Relaxed surfaces of Te2Sb (P21/m)

Miller indices refer to the conventional cell with roughly a = 7.4 Å, b = 4.3 Å, c = 13.1 Å, beta = 90.3°. A slab's termination, or an adsorbate's site, needn't be the most stable one. Unless it was free, the lattice is the bulk crystal's, which may come from another functional.

A (001) slab (4 Sb and 8 Te atoms), relaxed in r2SCAN+D4 with the first 6 atoms held:
12
Lattice="4.2672 0 0 0 7.4186 0 0 0 25.3099" pbc="T T F"
Te 3.2 6.579 10.749
Te 1.067 2.805 10.758
Sb 3.2 1.546 12.443
Sb 1.067 5.36 12.476
Te 1.067 0.356 14.442
Te 3.2 4.107 14.477
Te 1.067 5.243 7.198
Te 3.2 3.728 8.266
Sb 3.2 6.533 16.431
Sb 1.067 2.861 16.467
Te 3.2 1.616 18.149
Te 1.067 5.318 18.14
